Relaxed structures from a DFT study of H2O adsorbed on Ru(0001) precovered with 9.8 CO per nm²

They can include metastable forms and reference structures, such as a clean host or a free molecule. Learned potentials proposed many of the starting structures, and made any amorphous part.

A slab (C10H2O11Ru64), relaxed in rev-vdW-DF2 with the first 32 atoms held:
87
Lattice="10.8425 0 0 -5.4212 9.3898 0 0 0 22.5" pbc="T T F"
Ru 0 1.565 6
Ru 2.711 1.565 6
Ru 5.421 1.565 6
Ru 8.132 1.565 6
Ru -1.355 3.912 6
Ru 1.355 3.912 6
Ru 4.066 3.912 6
Ru 6.777 3.912 6
Ru -2.711 6.26 6
Ru 0 6.26 6
Ru 2.711 6.26 6
Ru 5.421 6.26 6
Ru -4.066 8.607 6
Ru -1.355 8.607 6
Ru 1.355 8.607 6
Ru 4.066 8.607 6
Ru 1.355 0.783 8.138
Ru 4.066 0.783 8.138
Ru 6.777 0.783 8.138
Ru 9.487 0.783 8.138
Ru 0 3.13 8.138
Ru 2.711 3.13 8.138
Ru 5.421 3.13 8.138
Ru 8.132 3.13 8.138
Ru -1.355 5.477 8.138
Ru 1.355 5.477 8.138
Ru 4.066 5.477 8.138
Ru 6.777 5.477 8.138
Ru -2.711 7.825 8.138
Ru 0 7.825 8.138
Ru 2.711 7.825 8.138
Ru 5.421 7.825 8.138
Ru 5.428 1.548 10.249
Ru 2.721 1.552 10.232
Ru 8.133 1.553 10.233
Ru 4.056 3.919 10.231
Ru 6.795 3.918 10.23
Ru -2.708 6.247 10.241
Ru 2.719 6.246 10.243
Ru 0.007 6.264 10.24
Ru 0.007 1.561 10.286
Ru -1.348 3.911 10.278
Ru 1.36 3.908 10.278
Ru 5.431 6.255 10.256
Ru -4.069 8.609 10.254
Ru -1.334 8.607 10.259
Ru 1.343 8.608 10.259
Ru 4.079 8.608 10.251
Ru 1.324 0.746 12.344
Ru 9.518 0.75 12.343
Ru 5.424 3.146 12.33
Ru 0.002 3.081 12.358
Ru 2.723 3.161 12.415
Ru 8.128 3.159 12.413
Ru -1.379 5.473 12.421
Ru 1.385 5.468 12.426
Ru 4.061 5.468 12.396
Ru 6.79 5.468 12.401
Ru -2.718 7.825 12.371
Ru 0.002 7.844 12.393
Ru 2.726 7.825 12.368
Ru 5.423 7.864 12.354
Ru 4.086 0.767 12.452
Ru 6.766 0.769 12.454
C 2.756 1.609 13.804
C 8.104 1.611 13.808
C 5.44 6.203 13.821
C -2.553 4.598 13.948
C 0.01 6.085 13.88
C 5.415 0.159 13.973
C 2.524 4.59 13.956
C 5.421 3.179 14.255
C -2.723 7.834 14.287
C 2.727 7.837 14.285
O 0.003 2.986 14.575
O 2.418 1.51 14.955
O 8.421 1.524 14.965
H 0.792 2.547 14.971
H -0.791 2.561 14.976
O 5.419 6.375 14.995
O 5.424 0.054 15.147
O -2.617 4.624 15.126
O 2.611 4.618 15.131
O -0.001 6.238 15.052
O 5.419 3.195 15.403
O -2.718 7.834 15.435
O 2.72 7.839 15.433

A slab (C10H2O11Ru64), relaxed in rev-vdW-DF2 with the first 32 atoms held:
87
Lattice="10.8425 0 0 -5.4212 9.3898 0 0 0 22.5" pbc="T T F"
Ru 0 1.565 6
Ru 2.711 1.565 6
Ru 5.421 1.565 6
Ru 8.132 1.565 6
Ru -1.355 3.912 6
Ru 1.355 3.912 6
Ru 4.066 3.912 6
Ru 6.777 3.912 6
Ru -2.711 6.26 6
Ru 0 6.26 6
Ru 2.711 6.26 6
Ru 5.421 6.26 6
Ru -4.066 8.607 6
Ru -1.355 8.607 6
Ru 1.355 8.607 6
Ru 4.066 8.607 6
Ru 1.355 0.783 8.138
Ru 4.066 0.783 8.138
Ru 6.777 0.783 8.138
Ru 9.487 0.783 8.138
Ru 0 3.13 8.138
Ru 2.711 3.13 8.138
Ru 5.421 3.13 8.138
Ru 8.132 3.13 8.138
Ru -1.355 5.477 8.138
Ru 1.355 5.477 8.138
Ru 4.066 5.477 8.138
Ru 6.777 5.477 8.138
Ru -2.711 7.825 8.138
Ru 0 7.825 8.138
Ru 2.711 7.825 8.138
Ru 5.421 7.825 8.138
Ru 0.016 1.561 10.242
Ru 2.701 1.564 10.243
Ru -1.361 3.903 10.236
Ru 4.077 3.905 10.232
Ru -2.698 6.27 10.246
Ru 5.418 6.269 10.243
Ru -4.059 8.603 10.249
Ru -1.358 8.591 10.246
Ru 1.36 8.617 10.236
Ru 4.077 8.595 10.242
Ru 5.44 1.567 10.259
Ru 8.121 1.571 10.263
Ru 1.361 3.908 10.264
Ru 6.784 3.896 10.259
Ru 0.002 6.258 10.277
Ru 2.718 6.257 10.264
Ru 1.365 5.471 12.346
Ru 1.354 0.815 12.424
Ru 4.085 0.788 12.363
Ru 6.775 0.819 12.356
Ru 9.466 0.794 12.363
Ru 0.015 3.115 12.404
Ru 2.698 3.111 12.404
Ru 5.447 3.115 12.356
Ru 8.099 3.113 12.356
Ru -1.362 5.506 12.423
Ru 4.076 5.499 12.405
Ru 6.781 5.458 12.363
Ru -2.701 7.819 12.394
Ru -0.028 7.816 12.424
Ru 2.731 7.82 12.403
Ru 5.393 7.811 12.424
C -1.208 3.985 13.848
C 3.964 3.973 13.833
C 1.364 8.441 13.848
C 1.357 2.411 13.918
C 4.014 6.997 13.918
C -4.114 8.636 13.863
C -1.206 6.957 13.956
C 4.128 0.807 14.28
C 9.411 0.824 14.28
C 6.787 5.411 14.28
O 1.375 5.463 14.608
O -1.394 3.877 15.014
O 4.114 3.884 15.009
H 1.328 4.582 15.042
H 2.116 5.939 15.044
O -4.062 8.605 15.046
O 1.368 8.657 15.015
O 1.357 2.488 15.105
O -1.289 7.005 15.128
O 3.945 6.967 15.105
O 4.137 0.812 15.428
O 9.399 0.83 15.428
O 6.788 5.4 15.428

A slab (C10H2O11Ru64), relaxed in rev-vdW-DF2 with the first 32 atoms held:
87
Lattice="10.8425 0 0 -5.4212 9.3898 0 0 0 22.5" pbc="T T F"
Ru 0 1.565 6
Ru 2.711 1.565 6
Ru 5.421 1.565 6
Ru 8.132 1.565 6
Ru -1.355 3.912 6
Ru 1.355 3.912 6
Ru 4.066 3.912 6
Ru 6.777 3.912 6
Ru -2.711 6.26 6
Ru 0 6.26 6
Ru 2.711 6.26 6
Ru 5.421 6.26 6
Ru -4.066 8.607 6
Ru -1.355 8.607 6
Ru 1.355 8.607 6
Ru 4.066 8.607 6
Ru 1.355 0.783 8.138
Ru 4.066 0.783 8.138
Ru 6.777 0.783 8.138
Ru 9.487 0.783 8.138
Ru 0 3.13 8.138
Ru 2.711 3.13 8.138
Ru 5.421 3.13 8.138
Ru 8.132 3.13 8.138
Ru -1.355 5.477 8.138
Ru 1.355 5.477 8.138
Ru 4.066 5.477 8.138
Ru 6.777 5.477 8.138
Ru -2.711 7.825 8.138
Ru 0 7.825 8.138
Ru 2.711 7.825 8.138
Ru 5.421 7.825 8.138
Ru 2.715 1.55 10.225
Ru 8.138 1.55 10.223
Ru 6.787 3.912 10.248
Ru -2.705 6.24 10.232
Ru 2.718 6.24 10.231
Ru 5.428 6.263 10.236
Ru -1.331 8.607 10.245
Ru 1.34 8.609 10.246
Ru 4.084 8.603 10.249
Ru 5.429 1.549 10.265
Ru 0.008 1.556 10.281
Ru -1.351 3.913 10.266
Ru 1.36 3.912 10.262
Ru 4.066 3.915 10.252
Ru 0.006 6.259 10.27
Ru -4.076 8.607 10.252
Ru 5.426 3.133 12.276
Ru 2.705 7.814 12.35
Ru 1.342 0.752 12.39
Ru 9.506 0.757 12.397
Ru 0.003 3.12 12.351
Ru 2.723 3.158 12.403
Ru 8.124 3.156 12.4
Ru -1.37 5.469 12.395
Ru 1.374 5.472 12.396
Ru 4.049 5.455 12.418
Ru 6.793 5.454 12.422
Ru -2.701 7.817 12.352
Ru 0.003 7.832 12.38
Ru 5.427 7.837 12.393
Ru 4.088 0.781 12.454
Ru 6.759 0.78 12.451
C -0.04 0.093 13.913
C 2.748 1.626 13.856
C 8.148 1.605 13.857
C 2.797 4.571 13.943
C 8.021 4.57 13.945
C 0.014 6.123 13.851
C 5.437 6.091 13.888
C 5.42 0.402 14.011
C -2.687 7.841 14.271
C 2.681 7.831 14.269
O 0.012 3.134 14.583
O 2.588 1.643 15.039
O 8.253 1.645 15.044
H 0.793 2.718 15.013
H -0.781 2.756 15.023
O -0.006 6.255 15.026
O -0.004 0.046 15.092
O 2.742 4.625 15.12
O 8.099 4.619 15.121
O 5.418 6.208 15.064
O 5.427 0.287 15.181
O 2.675 7.846 15.416
O -2.686 7.856 15.418

A slab (C10H2O11Ru64), relaxed in rev-vdW-DF2 with the first 32 atoms held:
87
Lattice="10.8425 0 0 -5.4212 9.3898 0 0 0 22.5" pbc="T T F"
Ru 0 1.565 6
Ru 2.711 1.565 6
Ru 5.421 1.565 6
Ru 8.132 1.565 6
Ru -1.355 3.912 6
Ru 1.355 3.912 6
Ru 4.066 3.912 6
Ru 6.777 3.912 6
Ru -2.711 6.26 6
Ru 0 6.26 6
Ru 2.711 6.26 6
Ru 5.421 6.26 6
Ru -4.066 8.607 6
Ru -1.355 8.607 6
Ru 1.355 8.607 6
Ru 4.066 8.607 6
Ru 1.355 0.783 8.138
Ru 4.066 0.783 8.138
Ru 6.777 0.783 8.138
Ru 9.487 0.783 8.138
Ru 0 3.13 8.138
Ru 2.711 3.13 8.138
Ru 5.421 3.13 8.138
Ru 8.132 3.13 8.138
Ru -1.355 5.477 8.138
Ru 1.355 5.477 8.138
Ru 4.066 5.477 8.138
Ru 6.777 5.477 8.138
Ru -2.711 7.825 8.138
Ru 0 7.825 8.138
Ru 2.711 7.825 8.138
Ru 5.421 7.825 8.138
Ru 2.715 1.55 10.226
Ru 8.139 1.55 10.223
Ru 6.787 3.912 10.248
Ru -2.705 6.24 10.232
Ru 2.719 6.24 10.231
Ru 5.427 6.263 10.236
Ru -1.331 8.607 10.245
Ru 1.34 8.609 10.246
Ru 4.085 8.604 10.249
Ru 5.429 1.549 10.265
Ru 0.007 1.556 10.281
Ru -1.35 3.914 10.266
Ru 1.36 3.911 10.262
Ru 4.066 3.915 10.253
Ru 0.006 6.26 10.27
Ru -4.076 8.607 10.252
Ru 5.425 3.134 12.276
Ru 2.705 7.815 12.349
Ru 1.342 0.753 12.39
Ru 9.506 0.757 12.396
Ru 0.002 3.12 12.351
Ru 2.723 3.159 12.403
Ru 8.125 3.156 12.4
Ru -1.37 5.469 12.393
Ru 1.374 5.471 12.398
Ru 4.049 5.455 12.415
Ru 6.793 5.454 12.423
Ru -2.7 7.817 12.352
Ru 0.003 7.832 12.38
Ru 5.427 7.837 12.395
Ru 4.089 0.781 12.453
Ru 6.759 0.78 12.45
C -0.039 0.088 13.913
C 2.751 1.625 13.856
C 8.147 1.606 13.857
C 2.776 4.575 13.942
C 8.004 4.566 13.947
C 0.019 6.121 13.852
C 5.442 6.103 13.887
C 5.423 0.399 14.011
C -2.688 7.841 14.271
C 2.684 7.831 14.269
O 0.006 3.13 14.584
O 2.593 1.643 15.039
O 8.253 1.645 15.045
H -0.784 2.74 15.02
H 0.79 2.721 15.015
O -0.009 6.255 15.026
O -0.005 0.046 15.093
O 2.729 4.629 15.118
O 8.087 4.616 15.122
O 5.415 6.212 15.063
O 5.429 0.283 15.18
O 2.679 7.843 15.416
O -2.688 7.856 15.418
